Relaxed structures from a DFT study of an O vacancy holding one H in amorphous In-Ga-Zn oxide (In:Ga:Zn = 1:2:1)

They can include metastable forms and reference structures, such as a clean host or a free molecule. Learned potentials proposed many of the starting structures, and made any amorphous part.

A periodic cell (Ga36HIn18O98Zn18, charge +1), relaxed in r2SCAN:
171
Lattice="12.8828 0 0 0 12.8828 0 0 0 12.8828" pbc="T T T"
O 11.231 0.109 0.066
O 3.803 5.749 0.238
O 3.357 2.769 0.535
Zn 5.183 1.908 0.622
Ga 1.139 9.22 0.615
O 12.753 5.245 0.809
O 9.384 6.885 0.828
In 1.789 6.294 0.943
Ga 4.647 7.466 0.96
O 6.404 6.731 1.084
In 8.164 10.436 1.143
O 10.239 10.148 1.176
O 8.795 2.055 1.305
Ga 9.315 3.857 1.291
In 10.979 8.175 1.256
Ga 6.184 4.883 1.429
Zn 12.247 1.016 1.532
O 2.399 10.149 1.539
Ga 2.391 11.973 1.554
Ga 5.282 11.054 1.742
O 0.225 8.097 1.763
O 3.154 7.489 2.042
O 7.866 4.663 2.131
H 6.845 11.458 2.122
O 1.035 0.094 2.249
O 5.975 1.537 2.322
Zn 8.175 6.905 2.343
O 5.209 9.299 2.34
O 4.044 12.28 2.338
Zn 3.298 3.714 2.388
Ga 12.543 4.436 2.503
O 10.644 3.954 2.563
O 1.757 4.902 2.617
Ga 7.755 1.52 2.739
O 12.842 2.605 2.849
O 4.966 4.725 2.823
O 8.027 8.999 2.803
Zn 3.275 9.13 3.017
O 11.131 0.473 3.186
Ga 1.366 1.57 3.447
O 11.056 8.064 3.386
O 3.06 2.177 3.53
Ga 12.842 8.557 3.564
Zn 4.623 0.999 3.715
O 8.102 12.869 3.779
Ga 6.395 8.935 3.856
Zn 12.598 11.945 3.872
In 10.744 2.383 4.008
O 8.826 6.408 4.048
O 0.568 10.231 3.988
O 10.742 10.852 4.043
O 8.504 2.583 4.128
O 12.361 5.442 4.057
Zn 8.265 4.492 4.234
Ga 9.829 12.369 4.289
Ga 5.158 5.656 4.414
O 5.339 7.498 4.447
In 1.533 5.716 4.544
In 9.574 9.201 4.473
Zn 10.734 6.244 4.616
O 1.108 7.72 4.753
O 5.955 10.53 4.823
O 0.754 0.593 4.865
O 3.355 9.559 4.889
O 3.849 12.698 5.33
O 6.66 5.09 5.352
O 3.542 5.731 5.426
O 7.665 8.727 5.417
O 5.702 1.874 5.491
Ga 4.331 10.946 5.629
O 9.967 0.749 5.675
In 7.779 1.064 5.74
O 1.422 3.986 5.742
O 11.384 2.918 5.897
In 1.374 9.585 5.875
O 10.237 7.776 5.986
Ga 2.059 0.276 6.106
O 9.411 4.956 6.079
In 8.175 6.718 6.093
O 8.979 11.105 6.061
In 3.972 7.773 6.159
Ga 7.226 10.569 6.197
Zn 6.409 3.526 6.541
O 1.475 11.553 6.694
O 6.513 12.448 6.734
Ga 4.873 0.802 6.797
Ga 0.021 3.521 6.782
In 3.121 3.668 6.849
Ga 11.283 1.184 7.006
O 3.062 1.54 7.049
O 12.531 9.452 7.082
O 7.855 2.492 7.286
O 0.23 1.737 7.43
Ga 10.081 3.921 7.413
Ga 11.009 8.523 7.446
O 2.629 8.775 7.388
O 4.368 10.893 7.477
O 4.923 3.996 7.644
O 5.359 7.197 7.582
O 11.362 12.293 7.619
Ga 9.713 11.435 7.747
O 11.896 4.721 7.775
O 6.991 9.959 7.925
O 10.373 2.236 8.231
O 8.014 7.08 8.173
In 0.084 11.149 8.248
Ga 6.595 8.27 8.431
O 10.137 9.801 8.519
O 1.876 3.874 8.59
O 5.167 0.788 8.723
Zn 5.243 5.539 8.7
Ga 3.209 10.094 8.753
In 5.976 11.657 8.773
O 11.105 7.384 8.913
O 8.687 12.456 8.91
In 8.557 1.672 9.123
O 9.392 4.467 9.13
Ga 12.068 5.867 9.188
In 1.081 1.881 9.292
O 1.893 11.306 9.315
Ga 8.332 5.888 9.543
O 0.905 6.497 9.601
Ga 2.22 5.188 9.818
O 6.693 5.182 10.026
O 3.844 6.029 10.011
O 2.854 8.704 10.025
O 5.943 8.341 10.146
Ga 4.419 1.621 10.179
O 0.027 9.547 10.153
O 4.469 10.788 10.169
O 12.823 0.069 10.264
O 12.401 2.782 10.397
In 10.87 8.903 10.403
O 2.618 1.398 10.534
Ga 1.176 8.133 10.468
O 4.589 3.416 10.644
Zn 10.376 3.54 10.563
O 6.925 11.262 10.603
O 7.299 2.112 10.685
Ga 4.241 7.699 10.668
Zn 8.801 11.51 10.678
O 11.558 5.258 10.858
O 10.048 1.635 11.048
Ga 6.437 3.657 11.002
O 8.88 6.805 11.029
O 10.431 10.761 11.203
In 0.979 11.402 11.155
Ga 11.851 1.173 11.376
O 1.978 4.473 11.518
Ga 5.919 9.806 11.484
Zn 3.943 11.941 11.61
O 5.015 0.819 11.817
Zn 6.613 12.662 12.005
In 0.003 4.003 12.05
Ga 10.302 6.131 12.076
O 11.317 7.748 12.099
Ga 3.757 4.168 12.184
O 1.516 7.867 12.296
O 4.643 8.447 12.3
Zn 2.094 1.54 12.455
O 9.885 4.327 12.507
Zn 7.747 7.422 12.498
O 7.441 9.275 12.493
O 2.323 12.397 12.58
Zn 9.308 0.984 12.709
O 0.183 1.976 12.788
O 5.328 11.149 12.793
Ga 11.135 11.162 12.846
O 8.314 12.222 12.759
O 5.919 3.787 12.851
O 0.044 10.586 12.852

A periodic cell (Ga36HIn18O98Zn18, charge +1), relaxed in HSE06:
171
Lattice="12.8828 0 0 0 12.8828 0 0 0 12.8828" pbc="T T T"
O 11.225 0.105 0.093
O 3.73 5.707 0.218
O 3.344 2.751 0.537
Zn 5.175 1.903 0.62
Ga 1.14 9.239 0.614
O 12.771 5.229 0.836
O 9.382 6.899 0.822
Ga 4.609 7.336 0.862
In 1.754 6.316 0.979
O 6.38 6.687 1.048
In 8.165 10.416 1.12
In 10.977 8.179 1.232
O 10.232 10.141 1.166
O 8.811 2.049 1.331
Ga 9.348 3.841 1.316
Ga 6.216 4.846 1.432
Ga 2.402 11.978 1.536
Zn 12.25 1.011 1.554
O 2.383 10.16 1.556
Ga 5.302 11.093 1.733
O 0.222 8.111 1.75
O 3.183 7.489 2.005
O 7.896 4.669 2.131
H 6.894 11.494 2.077
O 1.059 0.107 2.237
O 5.996 1.553 2.318
Zn 8.194 6.89 2.343
O 4.059 12.325 2.279
Zn 3.301 3.731 2.391
O 5.236 9.388 2.395
Ga 12.552 4.421 2.531
O 10.661 3.924 2.599
O 1.765 4.922 2.637
Ga 7.766 1.528 2.763
O 4.984 4.737 2.814
O 8.024 8.982 2.786
O 12.858 2.596 2.863
Zn 3.336 9.127 2.984
O 11.147 0.45 3.233
Ga 1.385 1.566 3.442
O 11.062 8.047 3.35
O 3.068 2.193 3.533
Ga 12.832 8.563 3.551
Zn 4.645 1.037 3.723
O 8.106 0.004 3.816
Ga 6.413 8.966 3.861
Zn 12.596 11.954 3.885
In 10.745 2.357 4.039
O 0.531 10.232 4.003
O 8.516 2.589 4.142
O 12.377 5.435 4.073
O 8.842 6.416 4.06
O 10.69 10.825 4.064
Zn 8.276 4.496 4.252
Ga 5.171 5.681 4.399
In 9.582 9.148 4.42
Ga 9.816 12.35 4.352
O 5.392 7.516 4.456
In 1.541 5.729 4.556
Zn 10.749 6.222 4.649
O 1.09 7.722 4.733
O 0.793 0.591 4.864
O 3.367 9.547 4.876
O 5.981 10.531 4.866
O 6.664 5.098 5.344
O 3.875 12.674 5.313
O 3.548 5.791 5.376
O 7.72 8.755 5.419
O 5.71 1.852 5.48
Ga 4.342 10.925 5.631
O 9.988 0.782 5.684
In 7.784 1.049 5.759
O 1.437 4.035 5.79
O 11.399 2.94 5.905
In 1.385 9.563 5.851
O 10.262 7.782 5.98
Ga 2.111 0.239 6.068
O 9.419 4.972 6.094
In 8.194 6.733 6.088
In 3.985 7.777 6.143
O 8.967 11.213 6.103
Ga 7.257 10.579 6.215
Zn 6.391 3.517 6.511
O 1.505 11.53 6.659
Ga 4.896 0.783 6.798
Ga 0.026 3.543 6.8
O 6.502 12.458 6.768
In 3.098 3.609 6.885
Ga 11.288 1.217 7.026
O 3.083 1.508 7.021
O 12.554 9.451 7.078
O 7.809 2.462 7.291
Ga 10.104 3.954 7.43
Ga 11.022 8.541 7.438
O 2.636 8.772 7.36
O 0.218 1.775 7.465
O 4.356 10.882 7.476
O 4.899 4.015 7.595
O 5.347 7.215 7.58
O 11.387 12.32 7.625
O 11.899 4.743 7.791
Ga 9.735 11.47 7.774
O 6.985 9.962 7.924
O 10.346 2.259 8.227
O 7.999 7.068 8.159
In 0.105 11.16 8.184
Ga 6.596 8.272 8.416
O 10.164 9.823 8.507
O 1.863 3.859 8.602
O 5.14 0.769 8.736
Zn 5.221 5.541 8.673
Ga 3.182 10.09 8.736
In 5.935 11.636 8.776
O 11.112 7.412 8.913
O 8.732 12.485 8.947
In 8.539 1.684 9.113
O 9.391 4.48 9.134
Ga 12.054 5.889 9.206
In 1.038 1.898 9.331
O 1.86 11.297 9.299
Ga 8.302 5.877 9.535
O 0.895 6.495 9.62
Ga 2.202 5.182 9.816
O 6.666 5.162 9.994
O 3.823 6.024 9.99
O 2.842 8.693 9.998
O 5.938 8.341 10.123
Ga 4.398 1.602 10.188
O 0.042 9.541 10.17
O 4.441 10.775 10.161
O 12.818 0.103 10.303
O 12.376 2.799 10.425
In 10.902 8.931 10.391
O 2.597 1.401 10.531
Ga 1.18 8.128 10.484
Zn 10.363 3.544 10.577
Ga 4.239 7.699 10.615
O 6.911 11.237 10.579
O 7.307 2.14 10.671
O 4.571 3.396 10.654
Zn 8.795 11.523 10.689
O 11.548 5.272 10.867
Ga 6.411 3.657 10.997
O 8.832 6.747 11.045
O 10.043 1.647 11.078
In 0.946 11.406 11.134
O 10.424 10.751 11.213
Ga 11.834 1.19 11.412
O 1.948 4.429 11.491
Ga 5.919 9.785 11.473
Zn 3.938 11.923 11.613
O 5.012 0.805 11.816
Zn 6.597 12.622 11.984
In 12.862 4.016 12.066
Ga 10.278 6.132 12.072
O 11.28 7.754 12.083
Ga 3.706 4.127 12.173
O 1.514 7.875 12.31
O 4.648 8.397 12.265
Zn 2.066 1.522 12.453
O 9.935 4.327 12.547
Zn 7.724 7.407 12.501
O 7.434 9.263 12.486
O 2.305 12.372 12.558
Zn 9.298 0.975 12.728
O 8.312 12.209 12.727
O 0.164 1.991 12.8
O 5.92 3.778 12.85
O 0.039 10.587 12.837
O 5.328 11.123 12.781
Ga 11.131 11.164 12.847

A periodic cell (Ga36In18O99Zn18), relaxed in r2SCAN:
171
Lattice="12.8828 0 0 0 12.8828 0 0 0 12.8828" pbc="T T T"
O 11.26 0.122 0.068
O 3.677 5.676 0.264
O 3.328 2.683 0.579
Ga 1.165 9.237 0.619
O 12.724 5.23 0.823
O 9.381 6.878 0.849
Ga 4.602 7.254 0.843
Zn 4.786 1.369 0.923
In 1.724 6.335 1.004
O 6.394 6.688 1.108
In 8.212 10.492 1.114
In 10.983 8.176 1.238
O 10.275 10.156 1.158
O 8.699 1.868 1.344
Ga 9.249 3.679 1.33
Ga 6.212 4.801 1.447
Ga 2.323 12.001 1.433
O 2.411 10.191 1.539
Zn 12.212 1.032 1.566
Ga 5.298 11.264 1.668
O 0.262 8.087 1.757
O 6.968 12.074 1.759
O 4.012 12.576 1.926
O 3.212 7.529 2.01
O 7.879 4.623 2.135
O 1.026 0.108 2.233
Zn 3.282 3.761 2.368
Zn 8.163 6.897 2.35
O 5.274 9.611 2.428
Ga 7.569 0.925 2.524
O 5.899 1.696 2.474
O 10.628 3.841 2.54
Ga 12.491 4.397 2.509
O 1.743 4.931 2.629
O 12.859 2.588 2.832
O 4.959 4.746 2.816
O 8.047 9.035 2.771
Zn 3.401 9.175 2.95
O 11.137 0.427 3.251
O 11.069 8.036 3.349
Ga 1.383 1.578 3.438
O 3.036 2.285 3.599
Ga 12.834 8.557 3.556
Ga 6.438 9.04 3.843
Zn 12.602 11.95 3.848
Zn 4.695 1.346 3.971
O 8.82 6.39 4.043
O 0.567 10.232 3.958
O 8.128 12.821 3.997
In 10.657 2.328 4.06
O 12.34 5.411 4.059
O 10.759 10.805 4.069
O 8.528 2.573 4.189
Zn 8.243 4.448 4.215
Ga 5.169 5.714 4.376
O 5.379 7.562 4.369
In 9.593 9.149 4.433
Ga 9.854 12.299 4.456
In 1.52 5.714 4.557
Zn 10.711 6.148 4.703
O 1.087 7.715 4.753
O 3.379 9.602 4.843
O 0.794 0.595 4.856
O 5.99 10.591 4.873
O 6.656 5.135 5.344
O 3.88 12.754 5.271
O 3.552 5.81 5.371
O 7.699 8.765 5.401
O 5.665 1.967 5.633
Ga 4.343 10.995 5.597
In 7.817 1.209 5.728
O 10.019 0.749 5.757
O 1.446 4.002 5.771
In 1.402 9.582 5.827
O 11.388 2.945 5.916
O 10.258 7.76 5.975
Ga 2.1 0.263 6.082
O 9.447 5.004 6.096
In 8.158 6.737 6.07
In 4.021 7.817 6.096
O 9.045 11.119 6.094
Ga 7.271 10.669 6.195
Zn 6.438 3.616 6.601
O 1.492 11.539 6.642
Ga 0.032 3.528 6.797
O 6.576 12.529 6.764
Ga 4.908 0.77 6.883
In 3.131 3.607 6.866
Ga 11.32 1.195 7.055
O 3.08 1.485 7.104
O 12.564 9.409 7.056
O 7.911 2.602 7.317
O 2.699 8.823 7.344
O 0.254 1.74 7.43
Ga 10.084 3.917 7.414
Ga 11.028 8.498 7.44
O 4.353 11.04 7.441
O 5.414 7.233 7.516
O 4.907 4.053 7.63
O 11.396 12.291 7.658
O 11.916 4.724 7.795
Ga 9.752 11.434 7.783
O 6.997 9.993 7.889
O 8.056 7.109 8.162
In 0.105 11.114 8.189
O 10.393 2.244 8.263
Ga 6.64 8.299 8.392
O 10.17 9.779 8.515
O 1.892 3.842 8.588
Zn 5.251 5.598 8.659
Ga 3.223 10.136 8.711
O 5.235 0.795 8.786
In 6.005 11.657 8.794
O 11.138 7.363 8.917
O 8.707 12.462 8.916
In 8.57 1.68 9.136
O 9.435 4.501 9.133
Ga 12.067 5.83 9.236
In 1.117 1.858 9.293
O 1.871 11.305 9.274
Ga 8.342 5.899 9.531
O 0.916 6.424 9.681
Ga 2.263 5.116 9.85
O 6.697 5.177 9.943
O 3.85 6.032 9.969
O 2.856 8.708 9.986
O 5.959 8.343 10.094
O 0.056 9.493 10.146
O 4.453 10.788 10.085
O 12.838 0.092 10.265
Ga 4.473 1.577 10.26
O 12.45 2.791 10.392
In 10.902 8.861 10.413
O 2.656 1.357 10.525
Ga 1.209 8.092 10.475
O 4.596 3.382 10.623
Zn 10.366 3.546 10.585
Ga 4.253 7.707 10.592
O 6.95 11.166 10.582
Zn 8.851 11.486 10.644
O 7.34 2.161 10.699
O 11.532 5.227 10.909
O 10.084 1.653 11.029
Ga 6.434 3.687 10.983
O 8.856 6.755 11.065
O 10.528 10.745 11.146
In 0.923 11.359 11.104
Ga 11.878 1.194 11.382
O 2.041 4.339 11.513
Ga 5.988 9.734 11.489
Zn 3.929 11.884 11.557
O 5.041 0.731 11.88
In 0.046 4.005 12.052
Ga 10.26 6.069 12.138
O 11.309 7.69 12.107
Zn 6.651 12.548 12.064
Ga 3.845 4.064 12.247
O 1.546 7.876 12.308
O 4.702 8.329 12.256
Zn 2.049 1.534 12.396
Zn 7.734 7.384 12.54
O 7.494 9.247 12.513
O 8.493 12.17 12.5
O 2.269 12.365 12.469
O 9.811 4.256 12.553
Zn 9.301 1.005 12.652
O 5.29 11.039 12.712
O 0.176 1.989 12.799
O 5.838 3.962 12.763
Ga 11.137 11.182 12.816
O 0.049 10.576 12.852

A periodic cell (Ga36HIn18O98Zn18, net moment 1 μB), relaxed in r2SCAN:
171
Lattice="12.8828 0 0 0 12.8828 0 0 0 12.8828" pbc="T T T"
O 3.718 5.702 0.282
O 3.319 2.691 0.581
Ga 1.216 9.201 0.625
O 12.722 5.198 0.806
O 9.371 6.886 0.812
Ga 4.598 7.336 0.897
Zn 4.754 1.357 0.97
In 1.731 6.285 0.97
O 6.389 6.737 1.094
In 8.28 10.568 1.148
In 11.046 8.094 1.186
O 10.362 10.085 1.156
O 8.657 2.126 1.27
Zn 12.231 0.958 1.409
Ga 9.319 3.889 1.359
Ga 2.357 12.003 1.435
Ga 6.19 4.875 1.466
O 2.386 10.195 1.603
Ga 5.28 11.117 1.663
O 0.292 8.055 1.754
O 4.072 12.51 1.933
O 3.154 7.52 2.019
H 6.783 11.613 1.995
O 1.106 0.246 2.063
O 7.855 4.692 2.201
Zn 8.13 6.929 2.314
Zn 3.286 3.751 2.382
O 5.175 9.448 2.401
O 5.847 1.708 2.538
Ga 12.498 4.424 2.531
O 1.734 4.905 2.62
O 10.59 3.976 2.684
Ga 7.657 1.665 2.773
O 4.952 4.765 2.846
O 7.991 9.02 2.769
O 11.106 0.4 2.947
O 12.75 2.594 2.893
Zn 3.302 9.13 3.028
Ga 9.657 12.158 3.234
O 11.091 8.003 3.313
Ga 1.304 1.55 3.394
O 2.948 2.255 3.541
Ga 12.859 8.506 3.555
O 8.054 0.059 3.701
Ga 6.387 9.019 3.821
Zn 4.585 1.347 4.015
In 10.755 2.284 4.045
O 12.398 5.498 4.05
O 8.8 6.524 4.04
O 0.411 10.216 4.044
O 8.484 2.583 4.184
O 10.533 10.883 4.169
Zn 12.343 11.895 4.17
Zn 8.297 4.509 4.255
In 9.574 9.058 4.33
Ga 5.195 5.691 4.429
O 5.427 7.542 4.461
In 1.577 5.695 4.559
Zn 10.715 6.156 4.647
O 1.176 7.721 4.728
O 0.679 0.54 4.8
O 5.962 10.58 4.85
O 3.355 9.621 4.889
O 3.734 12.76 5.26
O 6.682 5.094 5.38
O 3.581 5.809 5.4
O 7.731 8.825 5.43
O 10.273 0.806 5.54
Ga 4.328 11.044 5.603
O 1.555 3.951 5.743
In 8.143 0.717 5.793
O 4.997 2.268 5.755
O 11.419 3.156 5.85
In 1.362 9.573 5.867
O 9.428 5.035 5.999
O 10.245 7.771 5.952
Ga 1.973 0.238 6.085
In 8.133 6.76 6.077
In 3.997 7.816 6.137
Ga 7.235 10.529 6.198
O 8.758 11.511 6.284
Zn 6.424 3.474 6.563
O 1.325 11.539 6.643
Ga 0.113 3.537 6.747
O 6.324 12.618 6.676
In 3.3 3.495 6.783
Ga 4.771 0.814 6.942
Ga 11.312 1.157 7.018
O 12.523 9.413 7.091
O 7.785 2.274 7.177
O 2.877 1.354 7.292
Ga 10.229 3.988 7.25
O 0.198 1.733 7.355
Ga 10.982 8.518 7.421
O 2.653 8.8 7.373
O 4.294 11.037 7.446
O 5.375 7.249 7.578
O 4.996 4.059 7.722
O 11.299 12.299 7.736
O 11.999 4.745 7.774
O 6.911 9.989 7.917
Ga 9.656 11.461 7.89
O 10.364 2.292 8.164
O 8.031 7.12 8.159
In 0.025 11.115 8.258
O 1.98 3.823 8.535
Ga 6.606 8.29 8.454
O 10.072 9.766 8.496
Zn 5.272 5.598 8.725
Ga 3.201 10.115 8.717
O 5.208 0.841 8.845
In 5.962 11.695 8.774
O 11.104 7.357 8.878
O 9.403 4.485 8.951
O 8.636 12.532 9.021
In 8.513 1.752 9.083
In 1.221 1.797 9.157
Ga 12.134 5.894 9.182
O 1.856 11.276 9.267
Ga 8.383 5.886 9.5
O 0.961 6.444 9.649
Ga 2.289 5.094 9.819
O 6.756 5.179 10.012
O 3.864 6.034 10.027
O 2.845 8.719 10.015
Zn 10.656 3.421 10.076
O 12.871 9.483 10.132
O 4.451 10.786 10.08
O 12.832 0.033 10.167
O 5.968 8.319 10.171
Ga 4.417 1.615 10.298
O 12.542 2.721 10.294
In 10.818 8.817 10.399
Ga 1.184 8.111 10.477
O 2.622 1.375 10.565
O 6.922 11.19 10.585
O 4.628 3.403 10.669
Ga 4.227 7.713 10.655
O 7.464 2.21 10.841
O 11.53 5.161 10.779
Zn 8.8 11.607 10.778
O 10.109 1.705 10.93
O 8.925 6.822 10.99
Ga 6.454 3.714 11.067
In 0.938 11.364 11.104
O 10.375 10.654 11.201
Ga 11.859 1.131 11.307
O 2.026 4.382 11.519
Ga 5.987 9.752 11.503
Zn 3.901 11.885 11.528
O 4.98 0.765 11.906
In 0.006 3.989 11.997
Zn 6.546 12.576 11.999
Ga 10.292 6.028 12.052
O 11.368 7.61 12.052
Ga 3.829 4.088 12.267
O 1.566 7.849 12.297
O 4.664 8.4 12.298
Zn 8.853 1.439 12.362
Zn 2.01 1.535 12.436
Zn 7.811 7.466 12.504
O 2.277 12.351 12.466
O 9.895 4.304 12.585
O 7.5 9.323 12.56
O 8.33 12.408 12.623
O 0.128 2.006 12.745
O 5.277 11.067 12.71
O 11.36 0.017 12.792
O 5.852 3.951 12.828
O 0.092 10.493 12.804
Ga 11.193 11.108 12.781

A periodic cell (Ga36HIn18O98Zn18, net moment 1 μB), relaxed in HSE06:
171
Lattice="12.8828 0 0 0 12.8828 0 0 0 12.8828" pbc="T T T"
O 3.688 5.68 0.282
O 3.319 2.686 0.578
Ga 1.197 9.208 0.613
O 12.754 5.188 0.827
O 9.368 6.904 0.816
Ga 4.585 7.294 0.861
Zn 4.747 1.354 0.967
In 1.727 6.296 0.992
O 6.377 6.729 1.087
In 11.03 8.111 1.178
O 10.359 10.093 1.151
In 8.282 10.568 1.15
O 8.651 2.13 1.278
Zn 12.232 0.963 1.428
Ga 9.334 3.881 1.375
Ga 2.349 11.999 1.414
Ga 6.202 4.87 1.458
O 2.358 10.197 1.601
Ga 5.286 11.128 1.646
O 0.271 8.069 1.741
O 4.066 12.504 1.893
O 3.165 7.526 1.994
H 6.793 11.641 1.974
O 1.117 0.252 2.055
O 7.867 4.701 2.189
Zn 8.141 6.924 2.322
Zn 3.291 3.761 2.387
O 5.185 9.489 2.423
O 5.856 1.695 2.534
Ga 12.509 4.417 2.547
O 1.747 4.922 2.639
O 10.606 3.955 2.695
Ga 7.661 1.669 2.785
O 4.972 4.771 2.842
O 7.994 9.019 2.776
O 12.761 2.592 2.911
O 11.102 0.406 2.976
Zn 3.317 9.137 3.002
Ga 9.65 12.164 3.242
O 11.084 8.014 3.298
Ga 1.312 1.543 3.392
O 2.951 2.256 3.536
Ga 12.847 8.511 3.541
O 8.059 0.074 3.725
Ga 6.399 9.033 3.822
Zn 4.59 1.354 4.015
O 8.812 6.516 4.049
O 0.397 10.21 4.048
In 10.754 2.287 4.068
O 12.407 5.492 4.058
O 8.495 2.595 4.178
O 10.512 10.886 4.178
Zn 12.339 11.893 4.174
Zn 8.295 4.515 4.261
In 9.582 9.056 4.326
Ga 5.206 5.708 4.421
O 5.467 7.553 4.469
In 1.581 5.705 4.567
Zn 10.729 6.158 4.661
O 1.155 7.72 4.708
O 0.705 0.533 4.8
O 3.371 9.604 4.879
O 5.987 10.568 4.875
O 3.756 12.731 5.227
O 6.685 5.102 5.38
O 3.583 5.866 5.354
O 7.769 8.829 5.441
O 10.264 0.832 5.568
Ga 4.344 11.025 5.596
In 8.146 0.706 5.812
O 5.004 2.248 5.757
O 1.568 3.993 5.784
In 1.374 9.55 5.843
O 11.432 3.156 5.869
Ga 2.019 0.201 6.048
O 9.44 5.039 6.012
O 10.265 7.779 5.952
In 8.161 6.764 6.074
In 4.009 7.82 6.127
Ga 7.262 10.519 6.214
O 8.763 11.527 6.317
Zn 6.411 3.471 6.553
O 1.357 11.512 6.608
O 6.323 12.602 6.694
In 3.278 3.438 6.811
Ga 0.122 3.553 6.766
Ga 4.788 0.804 6.942
Ga 11.315 1.188 7.033
O 12.542 9.405 7.08
O 7.754 2.245 7.189
O 2.894 1.325 7.255
Ga 10.245 4.007 7.269
O 0.194 1.764 7.389
Ga 10.999 8.523 7.422
O 2.653 8.793 7.35
O 4.281 11.018 7.433
O 5.349 7.262 7.591
O 4.964 4.069 7.685
O 11.334 12.315 7.729
O 12.005 4.762 7.785
O 6.899 9.98 7.918
Ga 9.691 11.481 7.9
O 8.015 7.106 8.148
O 10.345 2.308 8.172
In 0.046 11.116 8.195
Ga 6.603 8.283 8.445
O 10.111 9.785 8.491
O 1.973 3.801 8.552
Zn 5.245 5.592 8.707
Ga 3.176 10.107 8.7
O 5.187 0.818 8.849
In 5.915 11.665 8.765
O 11.117 7.379 8.888
O 9.422 4.512 8.958
O 8.697 12.545 9.044
In 8.51 1.743 9.08
In 1.17 1.815 9.202
Ga 12.124 5.903 9.199
O 1.823 11.265 9.251
Ga 8.359 5.878 9.496
O 0.956 6.436 9.66
Ga 2.279 5.085 9.823
O 6.739 5.145 9.968
O 3.852 6.026 10.028
O 2.846 8.701 9.993
Zn 10.631 3.44 10.113
O 0.013 9.474 10.14
O 4.417 10.784 10.061
O 12.829 0.072 10.204
O 5.971 8.32 10.161
Ga 4.398 1.598 10.295
O 12.52 2.749 10.323
In 10.869 8.848 10.393
Ga 1.198 8.099 10.483
O 2.605 1.373 10.556
Ga 4.233 7.711 10.626
O 6.906 11.175 10.557
O 4.618 3.381 10.674
O 7.468 2.221 10.821
O 11.53 5.181 10.798
Zn 8.79 11.597 10.779
O 10.106 1.724 10.958
O 8.873 6.767 11.013
Ga 6.437 3.707 11.052
In 0.911 11.374 11.08
O 10.375 10.652 11.209
Ga 11.846 1.153 11.343
O 2.016 4.359 11.51
Ga 6 9.735 11.502
Zn 3.896 11.869 11.53
O 4.972 0.751 11.896
In 0 4.004 12.012
O 11.327 7.629 12.048
Zn 6.531 12.549 11.971
Ga 10.271 6.038 12.053
Ga 3.815 4.074 12.261
O 1.56 7.85 12.304
O 4.676 8.369 12.277
Zn 8.836 1.431 12.369
Zn 1.997 1.532 12.43
O 2.26 12.331 12.446
Zn 7.796 7.463 12.517
O 9.936 4.316 12.62
O 7.507 9.328 12.565
O 8.313 12.404 12.606
O 5.276 11.043 12.696
O 11.354 0.023 12.816
O 0.12 2.022 12.755
O 5.85 3.971 12.811
O 0.083 10.497 12.779
Ga 11.19 11.119 12.782
